Relaxed structures from a DFT study of interstitial H at the Si core of the basal 30° Shockley partial in SiC (P63mc)

They can include metastable forms and reference structures, such as a clean host or a free molecule. Learned potentials proposed many of the starting structures, and made any amorphous part.

The defect in the perfect supercell (C448HSi448, charge -1), relaxed in r2SCAN:
897
Lattice="18.6574 -20.1532 -1.5388 18.6574 20.1532 1.5388 0 0 12.3107" pbc="T T T"
Si 17.746 -17.686 -0.038
C 17.757 -15.739 -0.019
Si 15.993 -15.118 -0.011
Si 21.32 -15.115 0
C 15.987 -13.222 -0.005
C 21.323 -13.224 -0.001
Si 14.214 -12.596 -0.003
Si 19.543 -12.6 -0.003
Si 24.875 -12.599 0.001
C 14.213 -10.699 -0.001
C 19.545 -10.701 -0.002
C 24.876 -10.703 0
Si 10.661 -10.079 0
Si 15.991 -10.079 -0.001
Si 21.322 -10.08 -0.001
Si 26.653 -10.079 0.001
C 10.661 -8.19 0.002
C 15.992 -8.189 0
C 21.323 -8.19 0
C 26.653 -8.191 0
Si 7.107 -7.559 0.003
Si 12.438 -7.559 0.001
Si 17.769 -7.56 -0.001
Si 23.099 -7.56 0
Si 28.43 -7.559 0.001
C 7.109 -5.665 0.004
C 12.439 -5.664 0.002
C 17.769 -5.664 0
C 23.099 -5.665 -0.001
C 28.43 -5.665 0
Si 5.33 -5.04 0.007
Si 10.662 -5.041 0.003
Si 15.993 -5.041 0.001
Si 21.323 -5.041 0
Si 26.654 -5.04 0
Si 31.985 -5.037 0.001
C 5.332 -3.153 0.008
C 10.663 -3.152 0.004
C 15.993 -3.152 0.001
C 21.322 -3.152 0
C 26.652 -3.152 -0.001
C 31.983 -3.151 -0.001
Si 3.552 -2.518 0.012
Si 8.885 -2.521 0.006
Si 14.216 -2.521 0.002
Si 19.546 -2.521 0
Si 24.877 -2.521 -0.001
Si 30.208 -2.518 -0.002
C 3.558 -0.625 0.013
C 8.888 -0.627 0.007
C 14.217 -0.626 0.003
C 19.545 -0.626 0.001
C 24.874 -0.626 -0.001
C 30.196 -0.625 -0.008
C 35.505 -0.648 -0.049
Si 5.328 -0.003 0.007
Si 10.662 -0.003 0.005
Si 15.993 -0.003 0.002
Si 21.322 -0.003 0
Si 37.265 0.042 0.021
Si 20.434 -17.635 1.547
C 15.099 -15.73 1.536
C 20.438 -15.737 1.538
Si 18.647 -15.132 1.523
C 13.323 -13.225 1.536
C 18.655 -13.231 1.535
C 23.988 -13.229 1.54
Si 16.879 -12.599 1.534
Si 22.209 -12.598 1.538
C 11.548 -10.701 1.539
C 16.88 -10.701 1.537
C 22.211 -10.702 1.538
Si 13.326 -10.078 1.538
Si 18.657 -10.08 1.537
Si 23.987 -10.08 1.539
C 7.996 -8.191 1.541
C 13.326 -8.189 1.539
C 18.657 -8.189 1.538
C 23.988 -8.19 1.539
C 29.319 -8.19 1.54
Si 9.773 -7.559 1.541
Si 15.104 -7.559 1.539
Si 20.434 -7.56 1.538
Si 25.765 -7.559 1.539
C 9.774 -5.665 1.542
C 15.104 -5.664 1.54
C 20.434 -5.664 1.538
C 25.765 -5.665 1.538
C 31.095 -5.664 1.54
Si 7.997 -5.041 1.543
Si 13.327 -5.041 1.54
Si 18.658 -5.041 1.539
Si 23.988 -5.041 1.538
Si 29.32 -5.039 1.539
C 7.998 -3.153 1.545
C 13.328 -3.152 1.541
C 18.658 -3.152 1.539
C 23.987 -3.152 1.538
C 29.318 -3.151 1.537
Si 6.219 -2.521 1.547
Si 11.551 -2.521 1.543
Si 16.881 -2.521 1.54
Si 22.211 -2.521 1.538
Si 27.543 -2.52 1.537
Si 32.877 -2.504 1.535
C 0.927 -0.651 1.495
C 6.221 -0.627 1.547
C 11.552 -0.626 1.543
C 16.881 -0.626 1.54
C 22.21 -0.627 1.539
C 27.538 -0.626 1.537
C 32.863 -0.616 1.52
Si 7.996 -0.003 1.545
Si 13.328 -0.003 1.542
Si 18.657 -0.003 1.54
Si 23.987 -0.003 1.538
Si 29.319 -0.002 1.535
Si 34.677 0.04 1.501
C 2.66 1.888 1.541
C 7.998 1.886 1.543
C 13.328 1.886 1.541
C 18.657 1.886 1.54
C 23.986 1.886 1.538
C 29.314 1.888 1.534
C 34.59 1.929 1.519
Si 4.437 2.515 1.543
Si 9.773 2.517 1.542
Si 15.104 2.517 1.541
Si 20.434 2.517 1.539
Si 25.764 2.517 1.537
Si 31.096 2.517 1.532
C 4.443 4.412 1.54
C 9.773 4.412 1.541
C 15.104 4.412 1.541
C 20.433 4.411 1.54
C 25.763 4.412 1.537
C 31.093 4.415 1.534
Si 7.995 5.035 1.541
Si 13.326 5.036 1.541
Si 18.657 5.036 1.54
Si 23.987 5.035 1.538
Si 29.319 5.035 1.536
C 7.996 6.924 1.54
C 13.326 6.924 1.541
C 18.657 6.923 1.541
C 23.987 6.924 1.54
C 29.316 6.926 1.537
Si 11.549 7.556 1.541
Si 16.88 7.556 1.541
Si 22.21 7.555 1.541
Si 27.541 7.555 1.539
C 11.549 9.45 1.54
C 16.88 9.449 1.542
C 22.211 9.449 1.542
C 27.541 9.45 1.54
Si 13.326 10.075 1.541
Si 18.657 10.075 1.543
Si 23.988 10.074 1.541
C 13.326 11.962 1.541
C 18.657 11.961 1.545
C 23.988 11.961 1.543
Si 15.104 12.595 1.542
Si 20.434 12.595 1.544
C 15.103 14.486 1.542
C 20.434 14.487 1.547
Si 18.656 15.118 1.547
Si 16.873 17.632 1.531
C 18.665 -18.184 1.551
Si 2.662 -0.002 1.552
C 18.654 16.999 1.551
Si 36.948 0.27 2.452
Si 17.772 -17.634 3.078
C 17.764 -15.736 3.077
Si 15.99 -15.115 3.073
Si 21.319 -15.119 3.076
C 15.99 -13.223 3.075
C 21.323 -13.228 3.077
Si 14.214 -12.597 3.075
Si 19.543 -12.601 3.073
Si 24.875 -12.599 3.078
C 14.214 -10.7 3.077
C 19.545 -10.703 3.076
C 24.877 -10.703 3.078
Si 10.661 -10.079 3.078
Si 15.992 -10.08 3.076
Si 21.322 -10.08 3.077
Si 26.653 -10.079 3.078
C 10.661 -8.19 3.079
C 15.992 -8.189 3.077
C 21.322 -8.19 3.077
C 26.653 -8.19 3.078
Si 7.108 -7.56 3.081
Si 12.438 -7.559 3.079
Si 17.769 -7.559 3.077
Si 23.099 -7.56 3.077
Si 28.43 -7.559 3.078
C 7.111 -5.666 3.082
C 12.439 -5.664 3.079
C 17.769 -5.664 3.078
C 23.099 -5.665 3.077
C 28.43 -5.664 3.077
Si 5.333 -5.043 3.084
Si 10.662 -5.041 3.08
Si 15.992 -5.041 3.078
Si 21.323 -5.041 3.077
Si 26.654 -5.04 3.077
Si 31.986 -5.035 3.078
C 5.334 -3.155 3.087
C 10.664 -3.152 3.082
C 15.993 -3.152 3.079
C 21.322 -3.152 3.077
C 26.652 -3.152 3.076
C 31.986 -3.149 3.075
Si 3.553 -2.526 3.09
Si 8.886 -2.521 3.083
Si 14.216 -2.521 3.08
Si 19.546 -2.521 3.078
Si 24.877 -2.521 3.077
Si 30.21 -2.517 3.075
C 35.468 -0.651 3.081
C 3.557 -0.63 3.096
C 8.888 -0.627 3.083
C 14.216 -0.626 3.08
C 19.545 -0.626 3.078
C 24.874 -0.626 3.077
C 30.205 -0.624 3.074
Si 5.332 -0.004 3.088
Si 10.662 -0.003 3.082
Si 15.992 -0.003 3.079
Si 21.322 -0.003 3.078
Si 26.653 -0.003 3.075
Si 31.992 -0.001 3.064
C 5.333 1.885 3.082
C 10.663 1.886 3.081
C 15.992 1.886 3.079
C 21.321 1.886 3.078
C 26.65 1.886 3.075
C 31.974 1.889 3.076
Si 7.107 2.516 3.081
Si 12.438 2.517 3.08
Si 17.769 2.517 3.079
Si 23.098 2.517 3.077
Si 28.429 2.517 3.074
Si 33.749 2.528 3.064
C 7.108 4.412 3.08
C 12.439 4.412 3.08
C 17.768 4.411 3.079
C 23.098 4.411 3.077
C 28.427 4.413 3.075
Si 5.329 5.034 3.079
Si 10.661 5.035 3.08
Si 15.992 5.036 3.079
Si 21.322 5.035 3.078
Si 26.653 5.035 3.076
Si 31.984 5.038 3.073
C 10.661 6.924 3.079
C 15.992 6.924 3.08
C 21.322 6.923 3.079
C 26.651 6.924 3.077
Si 8.883 7.555 3.079
Si 14.215 7.556 3.08
Si 19.545 7.555 3.08
Si 24.876 7.555 3.078
Si 30.206 7.556 3.076
C 14.215 9.45 3.079
C 19.546 9.449 3.081
C 24.876 9.449 3.08
C 8.884 9.45 3.078
Si 10.661 10.075 3.079
Si 15.992 10.075 3.08
Si 21.322 10.074 3.081
Si 26.653 10.074 3.079
C 15.993 11.962 3.081
C 21.323 11.961 3.083
Si 12.439 12.596 3.079
Si 17.77 12.598 3.084
Si 23.1 12.593 3.082
C 17.771 14.491 3.088
C 23.102 14.485 3.084
Si 15.992 15.118 3.081
Si 21.324 15.111 3.086
C 15.994 17 3.08
C 21.326 16.994 3.089
Si 19.548 17.639 3.09
H 0.518 -0.346 3.932
C 18.657 -18.273 4.619
Si 20.433 -17.642 4.617
C 15.099 -15.739 4.611
C 20.433 -15.743 4.616
Si 18.654 -15.118 4.611
C 13.325 -13.227 4.614
C 18.657 -13.226 4.614
C 23.988 -13.229 4.617
Si 16.88 -12.597 4.613
Si 22.21 -12.599 4.616
C 11.549 -10.702 4.617
C 16.88 -10.7 4.615
C 22.211 -10.702 4.616
Si 13.326 -10.079 4.616
Si 18.657 -10.08 4.614
Si 23.987 -10.08 4.616
C 7.997 -8.192 4.619
C 13.326 -8.189 4.617
C 18.657 -8.189 4.616
C 23.988 -8.19 4.616
C 29.319 -8.19 4.617
Si 9.773 -7.56 4.619
Si 15.104 -7.559 4.616
Si 20.434 -7.56 4.616
Si 25.765 -7.559 4.616
C 9.775 -5.665 4.62
C 15.104 -5.664 4.617
C 20.434 -5.664 4.616
C 25.764 -5.665 4.616
C 31.095 -5.664 4.616
Si 7.998 -5.042 4.621
Si 13.327 -5.041 4.618
Si 18.658 -5.041 4.616
Si 23.988 -5.041 4.616
Si 29.32 -5.039 4.616
C 8 -3.154 4.623
C 13.328 -3.152 4.619
C 18.658 -3.152 4.617
C 23.987 -3.152 4.615
C 29.318 -3.152 4.614
Si 6.222 -2.523 4.625
Si 11.551 -2.521 4.62
Si 16.881 -2.521 4.618
Si 22.211 -2.521 4.616
Si 27.543 -2.52 4.615
Si 32.876 -2.517 4.615
C 6.227 -0.628 4.627
C 11.552 -0.626 4.62
C 16.881 -0.626 4.618
C 22.21 -0.626 4.616
C 27.539 -0.626 4.614
C 32.871 -0.624 4.615
Si 8 -0.003 4.623
Si 13.328 -0.003 4.619
Si 18.657 -0.003 4.617
Si 23.987 -0.003 4.615
Si 29.319 -0.002 4.612
Si 34.654 -0.001 4.613
C 2.675 1.879 4.625
C 7.999 1.886 4.62
C 13.328 1.886 4.619
C 18.657 1.886 4.617
C 23.985 1.886 4.615
C 29.312 1.887 4.614
C 34.648 1.89 4.606
Si 4.445 2.514 4.622
Si 9.774 2.517 4.62
Si 15.104 2.517 4.618
Si 20.433 2.517 4.617
Si 25.763 2.517 4.614
Si 31.092 2.516 4.611
C 4.443 4.411 4.619
C 9.774 4.412 4.619
C 15.104 4.412 4.618
C 20.433 4.411 4.617
C 25.762 4.412 4.615
C 31.091 4.414 4.612
Si 7.995 5.035 4.619
Si 13.326 5.036 4.619
Si 18.657 5.036 4.618
Si 23.987 5.035 4.616
Si 29.318 5.035 4.613
C 7.996 6.925 4.618
C 13.326 6.924 4.618
C 18.657 6.923 4.619
C 23.987 6.924 4.617
C 29.316 6.926 4.615
Si 11.549 7.556 4.618
Si 16.88 7.556 4.619
Si 22.21 7.555 4.618
Si 27.541 7.555 4.616
C 11.55 9.45 4.618
C 16.88 9.449 4.619
C 22.211 9.448 4.619
C 27.541 9.45 4.618
Si 13.326 10.075 4.618
Si 18.657 10.074 4.62
Si 23.988 10.072 4.619
C 13.326 11.962 4.618
C 18.658 11.96 4.622
C 23.99 11.959 4.62
Si 15.104 12.596 4.619
Si 20.434 12.594 4.622
C 15.104 14.487 4.62
C 20.437 14.486 4.626
Si 18.66 15.122 4.628
C 18.667 17.017 4.641
Si 16.882 17.639 4.624
Si 2.719 -0.008 4.662
C 1.011 -0.709 4.824
Si 17.766 -17.639 6.15
C 17.766 -15.74 6.149
Si 15.989 -15.118 6.149
Si 31.983 -0.001 6.148
C 31.98 1.888 6.149
Si 33.76 2.517 6.146
Si 21.319 -15.121 6.155
C 15.991 -13.226 6.151
C 21.322 -13.229 6.154
Si 14.214 -12.597 6.152
Si 19.545 -12.597 6.152
Si 24.875 -12.599 6.156
C 14.214 -10.701 6.154
C 19.546 -10.7 6.153
C 24.877 -10.703 6.155
Si 10.661 -10.079 6.156
Si 15.992 -10.078 6.154
Si 21.323 -10.079 6.154
Si 26.653 -10.079 6.156
C 10.662 -8.19 6.157
C 15.992 -8.188 6.155
C 21.323 -8.189 6.155
C 26.653 -8.191 6.155
Si 7.109 -7.561 6.159
Si 12.438 -7.559 6.156
Si 17.769 -7.559 6.155
Si 23.099 -7.56 6.155
Si 28.43 -7.559 6.155
C 7.112 -5.668 6.161
C 12.439 -5.664 6.157
C 17.769 -5.664 6.155
C 23.099 -5.664 6.155
C 28.429 -5.665 6.154
Si 5.335 -5.045 6.163
Si 10.663 -5.041 6.158
Si 15.992 -5.041 6.156
Si 21.323 -5.041 6.155
Si 26.654 -5.04 6.154
Si 31.984 -5.039 6.156
C 5.342 -3.158 6.167
C 10.664 -3.152 6.159
C 15.993 -3.152 6.157
C 21.322 -3.152 6.155
C 26.652 -3.152 6.154
C 31.983 -3.153 6.154
Si 3.566 -2.527 6.173
Si 8.887 -2.521 6.161
Si 14.216 -2.521 6.158
Si 19.546 -2.521 6.156
Si 24.876 -2.521 6.154
Si 30.208 -2.52 6.153
C 3.594 -0.633 6.193
C 8.89 -0.627 6.162
C 14.216 -0.626 6.158
C 19.545 -0.626 6.156
C 24.873 -0.626 6.154
C 30.203 -0.626 6.152
C 35.546 -0.629 6.154
Si 0.007 -0.006 6.214
Si 5.352 -0.004 6.176
Si 10.664 -0.003 6.16
Si 15.992 -0.003 6.157
Si 21.322 -0.003 6.155
Si 26.651 -0.003 6.152
C 5.339 1.886 6.163
C 10.664 1.886 6.159
C 15.992 1.886 6.157
C 21.321 1.886 6.155
C 26.649 1.886 6.153
Si 7.111 2.517 6.161
Si 12.439 2.517 6.158
Si 17.769 2.517 6.157
Si 23.098 2.517 6.154
Si 28.427 2.517 6.151
C 7.109 4.412 6.158
C 12.439 4.412 6.157
C 17.768 4.411 6.157
C 23.098 4.411 6.155
C 28.426 4.413 6.152
Si 5.329 5.034 6.157
Si 10.661 5.036 6.157
Si 15.992 5.036 6.157
Si 21.322 5.035 6.156
Si 26.652 5.035 6.154
Si 31.982 5.035 6.15
C 10.661 6.924 6.157
C 15.992 6.923 6.157
C 21.322 6.923 6.157
C 26.651 6.924 6.155
Si 8.884 7.555 6.157
Si 14.215 7.556 6.157
Si 19.545 7.555 6.157
Si 24.876 7.555 6.156
Si 30.206 7.555 6.154
C 14.215 9.449 6.157
C 19.546 9.448 6.159
C 24.876 9.449 6.158
C 8.884 9.45 6.156
Si 10.661 10.075 6.156
Si 15.992 10.074 6.158
Si 21.323 10.073 6.159
Si 26.653 10.073 6.157
C 15.992 11.961 6.158
C 21.324 11.959 6.16
Si 12.439 12.595 6.156
Si 17.769 12.594 6.16
Si 23.103 12.588 6.16
C 17.77 14.486 6.164
C 23.108 14.478 6.163
Si 15.992 15.112 6.16
Si 21.333 15.099 6.166
C 15.992 16.994 6.16
C 21.344 16.975 6.174
Si 19.57 17.591 6.203
C 18.653 -18.264 7.683
Si 20.43 -17.638 7.698
C 15.097 -15.737 7.685
C 20.432 -15.74 7.694
Si 18.653 -15.114 7.688
C 13.324 -13.226 7.691
C 18.657 -13.223 7.689
C 23.988 -13.229 7.694
Si 16.88 -12.595 7.69
Si 22.21 -12.598 7.693
C 11.548 -10.701 7.694
C 16.88 -10.699 7.692
C 22.211 -10.702 7.693
Si 13.326 -10.078 7.693
Si 18.657 -10.078 7.692
Si 23.987 -10.08 7.694
C 7.997 -8.191 7.698
C 13.326 -8.189 7.694
C 18.657 -8.188 7.693
C 23.988 -8.19 7.694
C 29.318 -8.191 7.695
Si 9.773 -7.56 7.696
Si 15.104 -7.559 7.694
Si 20.434 -7.559 7.694
Si 25.765 -7.559 7.694
C 9.775 -5.665 7.698
C 15.104 -5.663 7.695
C 20.434 -5.664 7.694
C 25.764 -5.665 7.693
C 31.094 -5.666 7.694
Si 7.998 -5.042 7.7
Si 13.328 -5.041 7.696
Si 18.658 -5.041 7.694
Si 23.988 -5.041 7.693
Si 29.318 -5.04 7.693
C 8.002 -3.154 7.701
C 13.329 -3.152 7.697
C 18.658 -3.152 7.695
C 23.987 -3.152 7.693
C 29.316 -3.152 7.692
Si 6.225 -2.522 7.705
Si 11.552 -2.521 7.698
Si 16.881 -2.521 7.695
Si 22.211 -2.521 7.694
Si 27.541 -2.521 7.692
Si 32.873 -2.52 7.692
C 0.895 -0.632 7.735
C 6.236 -0.628 7.711
C 11.553 -0.626 7.699
C 16.881 -0.626 7.696
C 22.209 -0.627 7.694
C 27.537 -0.626 7.691
C 32.869 -0.625 7.688
Si 2.672 -0.007 7.715
Si 8.005 -0.003 7.704
Si 13.328 -0.003 7.697
Si 18.657 -0.003 7.695
Si 23.986 -0.003 7.693
Si 29.315 -0.002 7.689
Si 34.651 -0.002 7.688
C 2.668 1.884 7.699
C 8.002 1.886 7.699
C 13.328 1.886 7.697
C 18.657 1.886 7.695
C 23.985 1.886 7.693
C 29.313 1.887 7.689
C 34.644 1.888 7.686
Si 4.443 2.514 7.699
Si 9.775 2.517 7.698
Si 15.104 2.517 7.696
Si 20.434 2.517 7.694
Si 25.762 2.517 7.691
Si 31.093 2.518 7.687
C 4.442 4.411 7.696
C 9.775 4.412 7.697
C 15.104 4.412 7.696
C 20.433 4.411 7.695
C 25.762 4.412 7.692
C 31.09 4.414 7.688
Si 7.996 5.035 7.697
Si 13.327 5.036 7.696
Si 18.657 5.035 7.696
Si 23.987 5.035 7.694
Si 29.316 5.036 7.691
C 7.996 6.925 7.696
C 13.326 6.924 7.696
C 18.657 6.923 7.696
C 23.986 6.924 7.695
C 29.316 6.926 7.692
Si 11.549 7.555 7.696
Si 16.88 7.555 7.696
Si 22.21 7.555 7.696
Si 27.541 7.555 7.694
C 11.549 9.45 7.695
C 16.88 9.448 7.697
C 22.211 9.448 7.697
C 27.541 9.45 7.696
Si 13.326 10.074 7.696
Si 18.657 10.073 7.698
Si 23.988 10.072 7.698
C 13.326 11.961 7.696
C 18.657 11.959 7.7
C 23.99 11.959 7.7
Si 15.103 12.593 7.697
Si 20.435 12.59 7.701
C 15.102 14.484 7.698
C 20.437 14.48 7.704
Si 18.655 15.1 7.71
C 18.657 16.976 7.722
Si 16.884 17.628 7.697
Si 17.768 -17.619 9.213
C 17.759 -15.725 9.219
Si 15.986 -15.109 9.223
Si 21.32 -15.117 9.234
C 15.989 -13.219 9.227
C 21.323 -13.226 9.231
Si 14.213 -12.594 9.23
Si 19.544 -12.597 9.23
Si 24.875 -12.599 9.234
C 14.213 -10.699 9.232
C 19.546 -10.7 9.23
C 24.876 -10.703 9.233
Si 10.661 -10.079 9.233
Si 15.992 -10.078 9.232
Si 21.322 -10.079 9.232
Si 26.653 -10.079 9.233
C 10.662 -8.19 9.235
C 15.992 -8.188 9.232
C 21.323 -8.189 9.232
C 26.653 -8.191 9.233
Si 7.108 -7.56 9.237
Si 12.438 -7.559 9.234
Si 17.769 -7.559 9.232
Si 23.099 -7.559 9.233
Si 28.43 -7.559 9.233
C 7.109 -5.665 9.238
C 12.44 -5.664 9.235
C 17.769 -5.664 9.233
C 23.099 -5.664 9.232
C 28.429 -5.665 9.233
Si 5.331 -5.04 9.24
Si 10.663 -5.041 9.236
Si 15.993 -5.041 9.234
Si 21.323 -5.041 9.233
Si 26.654 -5.041 9.232
Si 31.983 -5.04 9.233
C 5.334 -3.153 9.242
C 10.665 -3.152 9.238
C 15.993 -3.152 9.234
C 21.322 -3.152 9.233
C 26.652 -3.152 9.231
C 31.981 -3.153 9.23
Si 3.554 -2.519 9.247
Si 8.888 -2.521 9.24
Si 14.216 -2.521 9.235
Si 19.546 -2.521 9.233
Si 24.876 -2.521 9.232
Si 30.206 -2.52 9.23
C 8.892 -0.627 9.242
C 14.217 -0.626 9.236
C 19.545 -0.626 9.234
C 24.873 -0.627 9.231
C 30.199 -0.626 9.226
C 35.534 -0.626 9.224
Si 5.334 -0.003 9.245
Si 10.665 -0.003 9.239
Si 15.993 -0.003 9.235
Si 21.322 -0.003 9.233
Si 26.65 -0.003 9.23
Si 31.978 -0.001 9.225
C 5.336 1.886 9.237
C 10.665 1.886 9.237
C 15.992 1.886 9.235
C 21.321 1.886 9.233
C 26.648 1.886 9.229
C 31.976 1.889 9.224
Si 7.109 2.516 9.237
Si 12.439 2.517 9.236
Si 17.769 2.517 9.234
Si 23.098 2.517 9.232
Si 28.426 2.517 9.227
Si 33.756 2.519 9.225
C 7.109 4.412 9.235
C 12.439 4.412 9.235
C 17.769 4.411 9.235
C 23.098 4.411 9.233
C 28.425 4.413 9.229
Si 5.329 5.034 9.235
Si 10.661 5.036 9.235
Si 15.992 5.036 9.235
Si 21.322 5.035 9.234
Si 26.651 5.035 9.231
Si 31.98 5.036 9.227
C 10.661 6.924 9.235
C 15.992 6.923 9.235
C 21.322 6.923 9.235
C 26.651 6.924 9.233
Si 8.884 7.555 9.234
Si 14.214 7.555 9.235
Si 19.545 7.555 9.235
Si 24.875 7.555 9.234
Si 30.206 7.556 9.231
C 8.884 9.45 9.234
C 14.214 9.448 9.235
C 19.546 9.448 9.236
C 24.876 9.449 9.236
Si 10.661 10.074 9.234
Si 15.991 10.072 9.236
Si 21.323 10.073 9.237
Si 26.653 10.073 9.235
C 15.991 11.957 9.236
C 21.324 11.959 9.239
Si 12.438 12.594 9.234
Si 17.767 12.589 9.241
Si 23.1 12.592 9.238
C 17.766 14.478 9.246
C 23.102 14.486 9.24
Si 15.991 15.111 9.237
Si 21.323 15.111 9.242
C 15.991 16.998 9.235
C 21.326 16.998 9.247
C 3.56 -0.627 9.252
Si -0.001 -0.002 9.253
Si 19.546 17.628 9.255
C 18.67 -18.223 10.716
Si 20.429 -17.625 10.761
C 15.093 -15.725 10.756
C 20.435 -15.73 10.772
Si 18.647 -15.119 10.77
C 13.322 -13.223 10.768
C 18.656 -13.223 10.766
C 23.988 -13.228 10.772
Si 16.879 -12.596 10.769
Si 22.209 -12.598 10.771
C 11.548 -10.701 10.772
C 16.879 -10.699 10.77
C 22.211 -10.701 10.771
Si 13.325 -10.078 10.771
Si 18.657 -10.079 10.77
Si 23.987 -10.08 10.772
C 7.996 -8.191 10.775
C 13.326 -8.188 10.772
C 18.657 -8.189 10.771
C 23.988 -8.19 10.772
C 29.318 -8.191 10.773
Si 9.773 -7.559 10.774
Si 15.104 -7.559 10.772
Si 20.434 -7.56 10.771
Si 25.765 -7.559 10.772
C 9.774 -5.665 10.775
C 15.104 -5.664 10.773
C 20.434 -5.664 10.771
C 25.765 -5.665 10.771
C 31.095 -5.665 10.773
Si 7.997 -5.041 10.777
Si 13.328 -5.041 10.774
Si 18.658 -5.041 10.772
Si 23.988 -5.041 10.771
Si 29.319 -5.039 10.772
C 7.999 -3.153 10.778
C 13.329 -3.152 10.774
C 18.658 -3.152 10.772
C 23.987 -3.152 10.771
C 29.317 -3.152 10.77
Si 6.22 -2.521 10.781
Si 11.552 -2.521 10.776
Si 16.881 -2.521 10.773
Si 22.211 -2.521 10.771
Si 27.541 -2.52 10.77
Si 32.871 -2.519 10.769
C 0.878 -0.617 10.781
C 6.225 -0.627 10.782
C 11.553 -0.626 10.777
C 16.881 -0.626 10.774
C 22.209 -0.627 10.772
C 27.535 -0.626 10.768
C 32.858 -0.625 10.759
Si 2.652 -0.002 10.787
Si 7.998 -0.003 10.779
Si 13.328 -0.003 10.775
Si 18.657 -0.003 10.773
Si 23.987 -0.003 10.771
Si 29.314 -0.002 10.766
Si 34.636 -0.003 10.754
C 2.671 1.888 10.772
C 7.999 1.886 10.777
C 13.328 1.886 10.775
C 18.657 1.886 10.773
C 23.985 1.886 10.771
C 29.309 1.887 10.764
C 34.641 1.893 10.762
Si 4.442 2.514 10.774
Si 9.773 2.517 10.775
Si 15.104 2.517 10.774
Si 20.434 2.517 10.772
Si 25.763 2.517 10.77
Si 31.087 2.517 10.762
C 4.442 4.412 10.773
C 9.774 4.412 10.774
C 15.104 4.412 10.774
C 20.433 4.411 10.773
C 25.762 4.412 10.77
C 31.088 4.415 10.764
Si 7.995 5.035 10.774
Si 13.326 5.036 10.774
Si 18.657 5.035 10.773
Si 23.987 5.035 10.772
Si 29.316 5.036 10.768
C 7.996 6.924 10.773
C 13.326 6.924 10.774
C 18.657 6.923 10.774
C 23.986 6.923 10.773
C 29.315 6.926 10.77
Si 11.549 7.555 10.774
Si 16.88 7.555 10.774
Si 22.21 7.555 10.774
Si 27.541 7.555 10.771
C 11.549 9.449 10.773
C 16.88 9.448 10.775
C 22.211 9.448 10.775
C 27.541 9.45 10.773
Si 13.326 10.074 10.774
Si 18.657 10.073 10.776
Si 23.988 10.074 10.775
C 13.325 11.96 10.773
C 18.658 11.958 10.778
C 23.988 11.961 10.777
Si 15.102 12.592 10.774
Si 20.434 12.593 10.778
C 15.1 14.482 10.773
C 20.434 14.486 10.78
Si 18.655 15.112 10.783
C 18.655 16.997 10.787
Si 16.878 17.633 10.775
Si 26.652 -0.003 12.308
Si 31.977 0 12.303
C 5.332 1.887 12.316
C 10.663 1.886 12.314
C 15.992 1.886 12.313
C 21.321 1.886 12.311
C 26.649 1.886 12.308
C 31.966 1.89 12.295
Si 7.106 2.516 12.315
Si 12.438 2.517 12.313
Si 17.769 2.517 12.312
Si 23.099 2.517 12.31
Si 28.428 2.517 12.306
Si 33.739 2.534 12.297
C 7.108 4.412 12.313
C 12.439 4.412 12.313
C 17.768 4.411 12.312
C 23.098 4.411 12.31
C 28.427 4.413 12.307
Si 5.329 5.034 12.312
Si 10.661 5.035 12.313
Si 15.992 5.036 12.313
Si 21.322 5.035 12.311
Si 26.652 5.035 12.309
Si 31.98 5.04 12.303
C 10.661 6.924 12.313
C 15.992 6.923 12.313
C 21.322 6.923 12.312
C 26.651 6.924 12.31
Si 8.883 7.555 12.312
Si 14.214 7.555 12.313
Si 19.545 7.555 12.313
Si 24.876 7.555 12.312
Si 30.205 7.557 12.309
C 8.884 9.45 12.311
C 14.214 9.449 12.313
C 19.546 9.448 12.315
C 24.876 9.449 12.313
Si 10.661 10.074 12.312
Si 15.992 10.074 12.313
Si 21.322 10.074 12.315
Si 26.653 10.074 12.312
C 15.991 11.96 12.314
C 21.323 11.961 12.316
Si 12.438 12.595 12.312
Si 17.768 12.593 12.316
Si 23.099 12.595 12.316
C 17.767 14.484 12.319
C 23.099 14.488 12.317
Si 15.989 15.109 12.311
Si 21.32 15.117 12.32
C 15.986 16.988 12.306
C 21.321 17.003 12.322
Si 19.54 17.648 12.326
